Relaxed point defects in Pr2TcO5 (I4/m)

Each is one defect in a periodic cell, named by the atoms that it adds and removes. Nearby atoms may have rearranged, and its site needn't be the most stable one. Unless it was free, the lattice is the bulk crystal's, which may come from another functional.

Tc in place of one Pr atom (O40Pr15Tc9, charge +2, atomic moments summing to 1.9 μB), loosely relaxed in r2SCAN:
64
Lattice="8.8961 0 -5.9012 0 -8.8961 -5.9012 0 8.8961 -5.9012" pbc="T T T"
Tc 8.849 0.004 -16.611
Pr 7.989 -2.829 -14.772
Pr 6.077 0.96 -14.789
O 8.081 1.692 -13.36
O 6.106 -3.595 -13.266
O 7.172 -0.805 -13.272
O 4.339 0.349 -13.074
O 5.376 2.668 -13.063
Tc 8.856 0.021 -12.9
Pr 7.269 -5.372 -11.801
Pr 5.34 -1.594 -11.799
Tc 4.063 1.849 -11.803
Pr 7.394 3.487 -11.801
Tc 8.857 0.022 -10.705
O 4.336 0.346 -10.525
O 5.375 2.667 -10.543
O 3.06 3.194 -10.491
O 7.96 -7.235 -10.318
O 5.28 -6.103 -10.341
O 6.104 -3.596 -10.336
O 3.638 -2.729 -10.3
O 0.793 -1.685 -10.316
O 7.175 -0.805 -10.329
O 1.563 0.812 -10.278
O 6.112 5.175 -10.345
O 7.164 8.013 -10.28
O 8.08 1.693 -10.243
Tc 4.429 4.468 -9.995
Tc 4.447 -4.437 -9.903
Pr 2.722 -0.839 -8.916
Pr 0.96 2.789 -8.886
Pr 7.992 -2.828 -8.832
Pr 6.075 0.96 -8.815
Tc 4.448 4.461 -7.798
Tc 4.431 -4.428 -7.705
O 1.56 -8.085 -7.427
O 0.055 -4.458 -7.372
O 6.112 -3.72 -7.358
O 3.488 -2.885 -7.384
O 0.825 -1.65 -7.424
O 7.164 -0.882 -7.42
O 4.414 -0.041 -7.413
O 1.658 0.842 -7.373
O 7.96 1.662 -7.383
O 5.28 2.794 -7.359
O 2.789 3.63 -7.382
O 0.047 4.446 -7.399
O 3.639 6.17 -7.398
O 0.793 7.21 -7.385
O 3.062 -5.705 -7.197
Tc 8.846 0.003 -6.991
Pr 1.53 -3.421 -5.9
Pr 5.393 -1.59 -5.898
Pr 3.507 1.627 -5.901
Pr 1.627 5.402 -5.9
O 0.056 -4.459 -4.428
O 3.49 -2.883 -4.417
O 0.826 -1.65 -4.376
O 4.411 -0.04 -4.385
O 1.657 0.843 -4.427
O 2.788 3.628 -4.419
O 0.048 4.446 -4.402
Pr 2.72 -0.841 -2.884
Pr 0.958 2.789 -2.914

Tc in place of one Pr atom (O40Pr15Tc9, charge +4), loosely relaxed in r2SCAN:
64
Lattice="8.8961 0 -5.9012 0 -8.8961 -5.9012 0 8.8961 -5.9012" pbc="T T T"
Tc 8.731 -0.057 -16.613
Pr 7.972 -2.865 -14.707
Pr 6.055 0.983 -14.731
O 7.147 -0.785 -13.306
O 8.12 1.706 -13.289
O 5.57 2.846 -13.342
O 6.116 -3.591 -13.204
O 4.07 0.528 -13.018
Tc 8.85 0.021 -12.903
Pr 7.3 -5.42 -11.803
Pr 5.373 -1.705 -11.801
Tc 3.026 1.51 -11.807
Pr 7.392 3.557 -11.796
Tc 8.852 0.021 -10.711
O 4.061 0.538 -10.574
O 1.604 0.987 -10.64
O 3.026 3.059 -10.531
O 5.323 -6.128 -10.352
O 6.109 -3.595 -10.396
O 7.159 8.003 -10.355
O 3.679 -2.712 -10.295
O 0.897 -1.54 -10.308
O 7.149 -0.785 -10.302
O 8.123 1.706 -10.319
O 6.104 5.369 -10.32
O 8.048 -7.257 -10.221
O 5.582 2.851 -10.246
Tc 4.571 4.345 -9.971
Tc 4.474 -4.482 -9.931
Pr 7.981 -2.86 -8.893
Pr 6.051 0.982 -8.873
Pr 2.759 -1.02 -8.762
Pr 0.979 2.821 -8.83
Tc 4.472 4.418 -7.766
Tc 4.589 -4.543 -7.72
O 1.668 0.801 -7.462
O 8.047 1.641 -7.482
O 0.048 -4.499 -7.386
O 6.107 -3.518 -7.391
O 0.812 -1.677 -7.396
O 4.43 -0.052 -7.43
O 0.078 4.509 -7.394
O 3.679 6.189 -7.401
O 0.878 7.331 -7.397
O 3.479 -3.025 -7.334
O 7.158 -0.893 -7.348
O 5.323 2.771 -7.346
O 2.82 3.646 -7.34
O 1.618 -7.953 -7.125
O 3.025 -5.866 -7.139
Tc 8.732 -0.058 -6.999
Pr 1.561 -3.494 -5.889
Pr 5.258 -1.696 -5.888
Pr 3.52 1.588 -5.902
Pr 1.688 5.442 -5.903
O 3.489 -3.008 -4.455
O 2.824 3.645 -4.452
O 0.04 -4.497 -4.412
O 0.813 -1.673 -4.404
O 4.428 -0.045 -4.36
O 1.669 0.803 -4.357
O 0.084 4.514 -4.404
Pr 2.749 -1.004 -3.022
Pr 0.972 2.813 -2.973

Tc in place of one Pr atom (O40Pr15Tc9, charge +3, atomic moments summing to 0.9 μB), loosely relaxed in r2SCAN:
64
Lattice="8.8961 0 -5.9012 0 -8.8961 -5.9012 0 8.8961 -5.9012" pbc="T T T"
Tc 8.728 -0.062 -16.623
Pr 7.961 -2.864 -14.716
Pr 6.045 0.982 -14.722
O 5.576 2.855 -13.358
O 7.148 -0.787 -13.304
O 8.118 1.703 -13.29
O 6.117 -3.58 -13.215
O 4.134 0.433 -13.031
Tc 8.849 0.018 -12.904
Pr 7.291 -5.391 -11.803
Pr 5.329 -1.629 -11.802
Tc 3.036 1.465 -11.808
Pr 7.372 3.566 -11.795
Tc 8.851 0.019 -10.707
O 4.13 0.445 -10.565
O 1.653 0.918 -10.598
O 3.014 3.08 -10.503
O 5.331 -6.121 -10.352
O 6.114 -3.582 -10.386
O 7.147 8.011 -10.351
O 3.662 -2.713 -10.298
O 0.87 -1.564 -10.313
O 7.15 -0.786 -10.304
O 8.125 1.706 -10.314
O 6.098 5.363 -10.336
O 8.074 -7.255 -10.243
O 5.595 2.861 -10.229
Tc 4.54 4.334 -9.965
Tc 4.478 -4.468 -9.933
Pr 7.973 -2.859 -8.887
Pr 6.04 0.981 -8.882
Pr 2.756 -0.962 -8.812
Pr 0.987 2.818 -8.837
Tc 4.473 4.429 -7.766
Tc 4.559 -4.549 -7.731
O 1.667 0.813 -7.454
O 8.074 1.645 -7.458
O 0.042 -4.486 -7.385
O 6.1 -3.524 -7.382
O 0.815 -1.669 -7.403
O 7.146 -0.885 -7.357
O 4.424 -0.043 -7.43
O 0.074 4.499 -7.399
O 3.662 6.184 -7.404
O 0.856 7.312 -7.395
O 3.486 -3 -7.348
O 5.33 2.777 -7.345
O 2.814 3.636 -7.34
O 1.66 -8.008 -7.152
O 3.006 -5.828 -7.144
Tc 8.726 -0.062 -6.99
Pr 1.576 -3.492 -5.896
Pr 5.242 -1.712 -5.889
Pr 3.519 1.599 -5.899
Pr 1.677 5.423 -5.901
O 3.501 -2.988 -4.454
O 2.818 3.637 -4.451
O 0.042 -4.487 -4.414
O 0.816 -1.665 -4.4
O 4.424 -0.038 -4.363
O 1.67 0.816 -4.358
O 0.08 4.502 -4.399
Pr 2.75 -0.946 -2.974
Pr 0.989 2.816 -2.958

Tc in place of one O atom (O39Pr16Tc9, charge +1), loosely relaxed in r2SCAN:
64
Lattice="8.8961 0 -5.9012 0 -8.8961 -5.9012 0 8.8961 -5.9012" pbc="T T T"
Pr 6.135 0.912 -14.808
Pr 7.888 -2.849 -14.71
O 4.547 -0.081 -13.374
O 8.873 -4.471 -13.275
O 6.055 -3.634 -13.308
O 5.404 2.803 -13.344
O 7.251 -0.85 -13.245
O 8.072 1.697 -13.231
O 8.882 4.62 -13.215
Pr 3.902 1.61 -11.937
Pr 7.213 -5.335 -11.813
Pr 5.361 -1.686 -11.818
Pr 7.249 3.608 -11.753
Tc 0.029 -0.082 -10.628
O 2.534 3.168 -10.474
O 5.274 -6.124 -10.359
O 6.143 -3.601 -10.385
O 3.643 -2.782 -10.367
O 8.106 1.707 -10.354
O 5.364 2.716 -10.384
O 8.884 -4.396 -10.298
O 7.217 -0.801 -10.304
O 4.401 -0.027 -10.344
O 8.885 4.528 -10.313
O 5.981 5.242 -10.328
O 8.122 -7.074 -10.243
O 0.977 -1.626 -10.243
O 7.211 8.024 -10.201
Tc 4.453 -4.463 -9.966
Tc 4.31 4.311 -9.952
Pr 7.941 -2.779 -8.916
Pr 6.038 0.943 -8.873
Pr 2.888 -1.009 -8.76
Pr 0.863 2.949 -8.6
Tc 4.484 -4.43 -7.782
Tc 4.377 4.391 -7.802
O 1.683 0.831 -7.516
O 8.05 1.682 -7.524
O 2.851 -5.247 -7.375
O 6.13 -3.559 -7.37
O 0.857 -1.687 -7.374
O 4.478 -0.006 -7.361
O 3.558 6.088 -7.387
O 0.937 7.42 -7.428
O 3.633 -2.75 -7.339
O 7.19 -0.856 -7.325
O 5.267 2.749 -7.342
O 1.758 -7.787 -7.194
O 2.734 3.582 -7.228
Tc 0.007 -0.005 -6.997
Tc 8.792 0.007 -7.036
Pr 1.593 -3.523 -5.915
Pr 5.359 -1.68 -5.853
Pr 3.517 1.596 -5.904
Pr 1.666 5.447 -5.858
Tc 1.018 -7.166 -5.484
Tc 0.009 0.027 -4.806
O 3.465 -2.893 -4.459
O 0.834 -1.649 -4.418
O 4.464 -0.017 -4.447
O 2.761 3.638 -4.427
O 1.701 0.841 -4.331
Pr 2.866 -0.993 -3.018
Pr 0.932 2.863 -3.015

Tc in place of one O atom (O39Pr16Tc9, charge +3), loosely relaxed in r2SCAN:
64
Lattice="8.8961 0 -5.9012 0 -8.8961 -5.9012 0 8.8961 -5.9012" pbc="T T T"
Pr 6.076 0.892 -14.759
Pr 7.883 -2.849 -14.689
O 8.88 -4.427 -13.305
O 6.04 -3.617 -13.302
O 7.227 -0.856 -13.251
O 4.501 -0.086 -13.341
O 8.058 1.682 -13.273
O 5.333 2.752 -13.28
O 8.876 4.527 -13.291
Tc 8.87 0.002 -12.908
Pr 3.765 1.581 -11.869
Pr 7.08 -5.269 -11.834
Pr 5.35 -1.679 -11.784
Pr 7.255 3.573 -11.775
Tc 0.021 -0.113 -10.708
Tc 8.883 0 -10.712
O 8.238 -7.192 -10.395
O 5.312 2.749 -10.362
O 2.625 3.276 -10.446
O 5.279 -6.129 -10.338
O 6.142 -3.61 -10.286
O 3.639 -2.819 -10.342
O 1.174 -1.458 -10.349
O 7.203 -0.815 -10.342
O 4.409 -0.02 -10.288
O 8.076 1.686 -10.26
O 8.877 4.571 -10.348
O 5.989 5.249 -10.313
O 7.253 8.059 -10.251
Tc 4.339 4.358 -9.979
Tc 4.431 -4.474 -9.9
Pr 6.056 0.916 -8.87
Pr 7.951 -2.748 -8.825
Pr 2.929 -1.026 -8.714
Pr 0.919 2.848 -8.637
Tc 4.366 4.398 -7.788
Tc 4.44 -4.482 -7.72
O 0.824 -1.667 -7.474
O 7.294 -0.785 -7.464
O 1.685 0.807 -7.503
O 5.248 2.762 -7.389
O 3.573 6.074 -7.387
O 0.92 7.279 -7.428
O 2.756 -5.312 -7.296
O 6.097 -3.609 -7.344
O 3.616 -2.778 -7.286
O 4.516 -0.011 -7.325
O 2.74 3.588 -7.253
O 1.698 -7.84 -7.191
O 8.213 1.837 -7.125
Pr 1.605 -3.388 -5.975
Pr 5.407 -1.65 -5.886
Pr 3.519 1.579 -5.869
Pr 1.65 5.434 -5.908
Tc 0.848 -6.53 -5.727
O 0.156 -4.789 -4.655
O 3.476 -2.889 -4.433
O 0.777 -1.72 -4.409
O 4.467 -0.05 -4.43
O 2.772 3.596 -4.425
O 1.668 0.793 -4.345
Pr 2.83 -1 -2.988
Pr 0.915 2.881 -3.046
Tc 0.05 0.021 -1.045

Tc in place of one O atom (O39Pr16Tc9, charge +5), loosely relaxed in r2SCAN:
64
Lattice="8.8961 0 -5.9012 0 -8.8961 -5.9012 0 8.8961 -5.9012" pbc="T T T"
O 7.286 -0.44 -16.28
Pr 7.99 -2.878 -14.685
Pr 5.948 0.729 -14.653
O 8.041 1.655 -13.559
O 8.65 4.354 -13.552
O 5.526 2.784 -13.373
O 7.201 -0.901 -13.317
O 6.116 -3.639 -13.235
O 4.353 -0.048 -13.223
Tc 8.864 -0.002 -12.994
Pr 7.173 -5.476 -12.081
Pr 5.326 -1.611 -11.8
Pr 3.455 1.626 -11.772
Pr 7.267 3.517 -11.624
Tc 0.139 -0.177 -10.77
Tc 8.877 0.01 -10.801
O 3.658 -2.857 -10.425
O 0.906 -1.752 -10.432
O 7.201 -0.8 -10.378
O 1.462 1.009 -10.353
O 5.229 2.797 -10.39
O 2.694 3.678 -10.378
O 4.372 -0.003 -10.319
O 8.059 1.67 -10.328
O 6.137 5.306 -10.336
O 5.531 -6.148 -10.163
O 6.326 -3.763 -10.109
O 8.216 -5.685 -10.007
Tc 4.434 4.467 -9.954
Tc 4.426 -4.509 -9.928
Pr 6.052 0.906 -8.886
Tc 6.907 -5.232 -8.781
Pr 7.987 -2.528 -8.838
Pr 2.9 -0.986 -8.797
Pr 1.219 2.742 -8.695
Tc 4.438 -4.479 -7.806
Tc 4.444 4.478 -7.764
O 6.206 -3.715 -7.453
O 0.828 -1.649 -7.505
O 1.686 -8.039 -7.418
O 7.244 -0.84 -7.396
O 4.482 -0.049 -7.384
O 1.719 0.809 -7.402
O 8.073 1.617 -7.426
O 5.241 2.743 -7.375
O 3.583 6.104 -7.403
O 0.875 7.199 -7.417
O 2.829 -5.342 -7.344
O 0.029 -4.448 -7.333
O 3.617 -2.782 -7.333
O 2.802 3.612 -7.218
Pr 1.753 -3.463 -6.01
Pr 5.405 -1.627 -5.909
Pr 3.533 1.542 -5.909
Pr 1.689 5.288 -5.915
O 3.622 -2.776 -4.472
O 0.777 -1.76 -4.5
O 1.636 0.764 -4.453
O 4.432 -0.076 -4.444
O 2.836 3.487 -4.435
O 0.07 4.457 -4.419
Pr 2.785 -0.982 -3.01
Pr 0.97 2.777 -2.956
Tc 0.089 -0.037 -1.134

Tc in place of one O atom (O39Pr16Tc9, charge +7), loosely relaxed in r2SCAN:
64
Lattice="8.8961 0 -5.9012 0 -8.8961 -5.9012 0 8.8961 -5.9012" pbc="T T T"
O 7.314 -0.586 -16.238
Pr 7.995 -2.876 -14.7
Pr 6.034 0.681 -14.671
O 8.445 4.283 -13.895
O 5.596 2.838 -13.529
O 6.119 -3.648 -13.253
O 7.239 -0.923 -13.313
O 8.086 1.616 -13.314
O 4.41 0 -13.232
Tc 8.892 -0.016 -12.932
Pr 7.19 -5.505 -12.108
Pr 5.38 -1.574 -11.84
Pr 3.444 1.592 -11.729
Pr 7.256 3.486 -11.604
Tc 0.149 -0.173 -10.729
O 3.718 -2.858 -10.47
O 5.227 2.802 -10.455
O 0.962 -1.726 -10.426
O 7.198 -0.782 -10.352
O 2.672 3.686 -10.368
O 6.118 5.289 -10.363
O 4.385 -0.014 -10.321
O 1.509 0.987 -10.307
O 8.074 1.675 -10.309
O 5.434 -6.065 -10.221
O 6.399 -3.822 -10.134
Tc 4.384 -4.498 -9.974
Tc 4.404 4.479 -9.967
O 7.951 -6.237 -9.934
Tc 6.814 -5.206 -8.872
Pr 6.041 0.928 -8.892
Pr 7.956 -2.388 -8.814
Pr 2.886 -0.917 -8.787
Pr 1.185 2.699 -8.709
Tc 4.438 4.487 -7.781
Tc 4.402 -4.403 -7.748
O 6.168 -3.72 -7.485
O 0.858 -1.669 -7.516
O 1.693 -8.03 -7.401
O 3.618 -2.767 -7.354
O 4.488 -0.042 -7.368
O 1.741 0.8 -7.398
O 8.092 1.624 -7.443
O 5.238 2.755 -7.369
O 3.602 6.123 -7.404
O 0.854 7.207 -7.391
O 2.915 -5.331 -7.312
O 0.059 -4.467 -7.319
O 7.238 -0.789 -7.34
O 2.77 3.635 -7.235
Pr 1.713 -3.386 -5.979
Pr 5.427 -1.585 -5.852
Pr 3.533 1.543 -5.93
Pr 1.737 5.356 -5.917
Tc 0.019 0.019 -4.853
O 3.618 -2.756 -4.486
O 0.079 4.456 -4.483
O 0.779 -1.765 -4.441
O 4.468 -0.03 -4.421
O 1.664 0.778 -4.429
O 2.813 3.552 -4.399
Pr 2.814 -0.953 -2.985
Pr 0.925 2.767 -2.964
Tc 0.095 -0.007 -1.099

Tc in place of one O atom (O39Pr16Tc9, charge +2, atomic moments summing to 0.9 μB), loosely relaxed in r2SCAN:
64
Lattice="8.8961 0 -5.9012 0 -8.8961 -5.9012 0 8.8961 -5.9012" pbc="T T T"
Tc 8.877 -0.127 -16.553
Pr 6.116 0.924 -14.795
Pr 7.955 -2.831 -14.686
O 4.535 -0.069 -13.361
O 8.869 -4.482 -13.269
O 6.064 -3.623 -13.292
O 7.253 -0.834 -13.262
O 5.391 2.796 -13.325
O 8.08 1.706 -13.237
O 8.891 4.578 -13.219
Pr 3.872 1.63 -11.939
Pr 7.193 -5.315 -11.789
Pr 5.364 -1.658 -11.799
Pr 7.28 3.58 -11.788
O 2.537 3.205 -10.503
O 5.274 -6.114 -10.362
O 6.137 -3.598 -10.382
O 3.638 -2.774 -10.369
O 5.296 2.752 -10.354
O 8.88 -4.431 -10.303
O 7.214 -0.811 -10.312
O 4.396 -0.007 -10.335
O 8.078 1.694 -10.339
O 8.873 4.526 -10.317
O 6.018 5.275 -10.275
O 8.157 -7.109 -10.233
O 0.947 -1.651 -10.234
O 7.177 8.023 -10.223
Tc 4.441 -4.452 -9.957
Tc 4.411 4.386 -9.96
Pr 7.938 -2.801 -8.909
Pr 6.064 0.92 -8.865
Pr 2.889 -1.004 -8.755
Pr 0.895 2.939 -8.623
Tc 4.471 -4.426 -7.776
Tc 4.416 4.416 -7.768
O 1.686 0.833 -7.522
O 8.076 1.658 -7.479
O 0.932 7.335 -7.451
O 2.845 -5.257 -7.392
O 0.857 -1.681 -7.375
O 7.195 -0.875 -7.36
O 4.486 0.005 -7.36
O 5.275 2.766 -7.359
O 3.581 6.091 -7.395
O 6.123 -3.579 -7.339
O 3.629 -2.748 -7.32
O 2.773 3.611 -7.257
O 1.759 -7.811 -7.222
Tc 0.002 0.001 -6.998
Tc 8.831 -0.044 -7.019
Pr 1.585 -3.544 -5.913
Pr 5.375 -1.636 -5.901
Pr 3.507 1.602 -5.895
Pr 1.66 5.438 -5.865
Tc 0.945 -7.089 -5.566
Tc 0.009 0.014 -4.807
O 4.451 -0.024 -4.452
O 3.443 -2.947 -4.41
O 0.833 -1.653 -4.427
O 2.759 3.636 -4.431
O 1.689 0.848 -4.335
Pr 2.853 -0.952 -2.992
Pr 0.92 2.853 -3.031

Tc in place of one O atom (O39Pr16Tc9, charge +4, atomic moments summing to 0.9 μB), loosely relaxed in r2SCAN:
64
Lattice="8.8961 0 -5.9012 0 -8.8961 -5.9012 0 8.8961 -5.9012" pbc="T T T"
Tc 8.893 -0.147 -16.592
Pr 6.068 0.896 -14.763
Pr 7.878 -2.839 -14.704
O 4.494 -0.095 -13.366
O 8.857 -4.413 -13.332
O 6.019 -3.599 -13.325
O 7.226 -0.84 -13.258
O 8.07 1.69 -13.255
O 5.363 2.763 -13.31
O 8.883 4.556 -13.288
Tc 8.87 0.006 -12.895
Pr 7.017 -5.214 -11.874
Pr 3.848 1.582 -11.904
Pr 5.356 -1.665 -11.788
Pr 7.261 3.572 -11.777
Tc 8.886 -0.006 -10.699
O 5.286 -6.113 -10.358
O 3.655 -2.809 -10.354
O 5.313 2.748 -10.369
O 2.61 3.168 -10.448
O 8.877 4.569 -10.354
O 8.29 -7.218 -10.323
O 6.164 -3.593 -10.306
O 1.148 -1.488 -10.338
O 7.198 -0.807 -10.334
O 4.412 -0.011 -10.298
O 5.972 5.249 -10.313
O 7.234 8.05 -10.271
O 8.083 1.684 -10.234
Tc 4.343 4.346 -9.991
Tc 4.429 -4.466 -9.919
Pr 6.049 0.917 -8.88
Pr 7.923 -2.722 -8.817
Pr 2.932 -1.014 -8.72
Pr 0.94 2.86 -8.565
Tc 4.351 4.402 -7.801
Tc 4.457 -4.471 -7.74
O 0.822 -1.653 -7.484
O 7.29 -0.778 -7.457
O 1.69 0.814 -7.493
O 5.254 2.772 -7.398
O 3.561 6.067 -7.405
O 0.934 7.309 -7.434
O 2.793 -5.285 -7.32
O 6.102 -3.596 -7.337
O 3.618 -2.765 -7.306
O 4.513 -0.002 -7.33
O 2.754 3.587 -7.22
O 1.689 -7.783 -7.076
O 8.233 1.85 -7.028
Pr 1.6 -3.386 -6.027
Pr 5.384 -1.652 -5.905
Pr 3.52 1.573 -5.859
Pr 1.658 5.438 -5.896
Tc 0.825 -6.565 -5.659
O 0.172 -4.893 -4.717
O 3.438 -2.938 -4.455
O 0.763 -1.747 -4.419
O 4.467 -0.061 -4.436
O 2.768 3.605 -4.413
O 1.667 0.779 -4.309
Pr 2.835 -1.032 -3.017
Pr 0.917 2.898 -3.049
Tc 0.041 -0.001 -1.024

Tc in place of one O atom (O39Pr16Tc9, charge +6, atomic moments summing to 0.9 μB), loosely relaxed in r2SCAN:
64
Lattice="8.8961 0 -5.9012 0 -8.8961 -5.9012 0 8.8961 -5.9012" pbc="T T T"
O 7.295 -0.485 -16.261
Pr 7.992 -2.879 -14.693
Pr 5.958 0.703 -14.648
O 8.59 4.348 -13.609
O 8.037 1.649 -13.549
O 5.551 2.809 -13.412
O 7.204 -0.907 -13.316
O 6.118 -3.642 -13.24
O 4.357 -0.04 -13.221
Tc 8.865 -0.002 -12.991
Pr 7.183 -5.481 -12.102
Pr 5.339 -1.603 -11.816
Pr 3.442 1.602 -11.743
Pr 7.268 3.506 -11.617
Tc 0.145 -0.186 -10.758
Tc 8.88 0.021 -10.8
O 3.685 -2.876 -10.425
O 0.933 -1.752 -10.433
O 7.197 -0.794 -10.378
O 5.225 2.794 -10.41
O 2.69 3.682 -10.384
O 4.369 -0.016 -10.314
O 1.461 1.004 -10.334
O 8.057 1.674 -10.317
O 6.135 5.296 -10.347
O 5.555 -6.117 -10.148
O 6.33 -3.786 -10.096
O 8.196 -5.707 -10.003
Tc 4.429 4.468 -9.96
Tc 4.417 -4.513 -9.94
Pr 6.047 0.912 -8.886
Tc 6.884 -5.212 -8.798
Pr 7.989 -2.471 -8.834
Pr 2.89 -0.968 -8.789
Pr 1.215 2.742 -8.698
Tc 4.41 -4.466 -7.766
Tc 4.443 4.479 -7.769
O 6.194 -3.735 -7.472
O 0.828 -1.65 -7.504
O 1.688 -8.041 -7.413
O 7.243 -0.828 -7.385
O 4.482 -0.058 -7.381
O 1.716 0.808 -7.407
O 8.079 1.617 -7.429
O 5.233 2.745 -7.369
O 3.586 6.105 -7.402
O 0.871 7.2 -7.415
O 2.851 -5.352 -7.336
O 0.047 -4.453 -7.336
O 3.623 -2.79 -7.335
O 2.793 3.619 -7.214
Pr 1.737 -3.44 -5.989
Pr 5.416 -1.61 -5.882
Pr 3.523 1.531 -5.93
Pr 1.691 5.306 -5.933
O 3.623 -2.772 -4.474
O 0.772 -1.754 -4.495
O 1.636 0.768 -4.458
O 4.438 -0.059 -4.44
O 2.863 3.474 -4.418
O 0.086 4.45 -4.438
Pr 2.788 -0.979 -3.007
Pr 0.949 2.767 -2.96
Tc 0.089 -0.026 -1.126

O in place of one Pr atom (O41Pr15Tc8, charge +1), loosely relaxed in r2SCAN:
64
Lattice="8.8961 0 -5.9012 0 -8.8961 -5.9012 0 8.8961 -5.9012" pbc="T T T"
Tc 8.884 -0.02 -16.506
Pr 7.945 -2.882 -14.735
Pr 6.072 1.009 -14.698
O 5.459 2.887 -13.397
O 7.204 -0.845 -13.343
O 8.068 1.658 -13.269
O 6.153 -3.616 -13.236
O 4.385 0.074 -13.004
Pr 7.276 -5.381 -11.802
Pr 5.511 -1.758 -11.802
O 3.838 0.735 -11.8
Pr 7.236 3.595 -11.802
O 4.388 0.073 -10.599
O 5.301 -6.11 -10.358
O 6.153 -3.616 -10.368
O 3.653 -2.753 -10.35
O 6.102 5.382 -10.367
O 7.993 -7.24 -10.275
O 0.823 -1.708 -10.328
O 7.207 -0.847 -10.265
O 8.067 1.658 -10.336
O 5.46 2.887 -10.207
O 2.778 3.701 -10.243
O 7.296 8.087 -10.25
O 1.501 0.747 -10.137
Tc 4.438 -4.458 -9.968
Tc 4.434 4.379 -9.92
Pr 7.946 -2.882 -8.871
Pr 6.073 1.011 -8.905
Pr 2.8 -1.024 -8.79
Pr 0.928 2.844 -8.823
Tc 4.434 -4.517 -7.784
Tc 4.438 4.439 -7.735
O 2.777 -5.193 -7.464
O 7.295 -0.809 -7.457
O 4.474 0.014 -7.468
O 0.008 -4.479 -7.38
O 0.841 -1.691 -7.425
O 1.681 0.806 -7.362
O 7.991 1.657 -7.423
O 2.778 3.601 -7.351
O 0.015 4.443 -7.375
O 3.653 6.143 -7.352
O 0.823 7.186 -7.371
O 6.102 -3.514 -7.337
O 3.623 -2.736 -7.326
O 5.3 2.786 -7.346
Tc 8.882 -0.023 -7.096
Tc 0 -0.002 -6.998
Pr 1.666 -3.547 -5.901
Pr 5.295 -1.707 -5.901
Pr 3.559 1.608 -5.901
Pr 1.646 5.353 -5.902
Tc 0 -0.002 -4.808
O 3.623 -2.737 -4.476
O 2.778 3.601 -4.451
O 0.01 -4.48 -4.423
O 0.842 -1.69 -4.377
O 1.681 0.807 -4.444
O 0.016 4.443 -4.426
O 4.473 0.015 -4.332
Pr 2.799 -1.024 -3.012
Pr 0.926 2.844 -2.979
O 1.494 0.745 -1.672

O in place of one Pr atom (O41Pr15Tc8, charge -1), loosely relaxed in r2SCAN:
64
Lattice="8.8961 0 -5.9012 0 -8.8961 -5.9012 0 8.8961 -5.9012" pbc="T T T"
O 7.317 -0.759 -16.136
Pr 6.124 1.043 -14.776
Pr 7.931 -2.823 -14.704
O 4.588 -0.014 -13.365
O 5.444 2.898 -13.393
O 8.89 -4.433 -13.272
O 7.225 -0.807 -13.286
O 8.076 1.702 -13.287
O 8.893 4.468 -13.278
O 6.124 -3.572 -13.23
Tc 8.894 0.014 -12.888
O 3.377 -0.158 -12.575
Pr 7.25 -5.306 -11.794
Pr 7.237 3.598 -11.793
Pr 5.288 -1.561 -11.706
Tc 0.043 0.013 -10.611
O 3.548 -2.78 -10.353
O 8.042 -7.187 -10.311
O 5.306 -6.069 -10.349
O 8.883 -4.427 -10.314
O 6.093 -3.54 -10.348
O 0.82 -1.682 -10.319
O 7.277 -0.835 -10.299
O 8.076 1.699 -10.297
O 6.122 5.388 -10.342
O 1.553 0.79 -10.154
O 5.433 2.889 -10.23
O 2.756 3.736 -10.23
O 4.582 -0.189 -10.058
Tc 4.424 -4.419 -9.953
Tc 4.436 4.395 -9.918
Pr 7.937 -2.823 -8.867
Pr 6.03 0.988 -8.861
Pr 2.894 -0.943 -8.77
Pr 0.929 2.869 -8.812
Tc 4.432 -4.495 -7.765
Tc 4.453 4.469 -7.738
O 2.762 -5.168 -7.448
O 0.829 -1.665 -7.378
O 7.242 -0.784 -7.445
O 1.68 0.852 -7.387
O 3.6 6.117 -7.369
O 0.761 7.21 -7.381
O 6.11 -3.506 -7.333
O 3.635 -2.719 -7.294
O 4.464 0.054 -7.292
O 7.987 1.707 -7.321
O 5.292 2.808 -7.323
O 2.772 3.62 -7.339
Tc 8.839 0.025 -7.075
Pr 1.674 -3.507 -5.884
Pr 5.314 -1.66 -5.871
Pr 3.533 1.648 -5.878
Pr 1.64 5.401 -5.919
Tc 0.01 0.027 -4.802
O 3.641 -2.723 -4.465
O 0.875 -1.655 -4.398
O 4.492 0.059 -4.393
O 1.693 0.861 -4.426
O 2.762 3.609 -4.423
O 0.002 4.488 -4.419
Pr 2.825 -0.955 -2.993
Pr 0.909 2.884 -2.977
O 1.439 0.769 -1.711
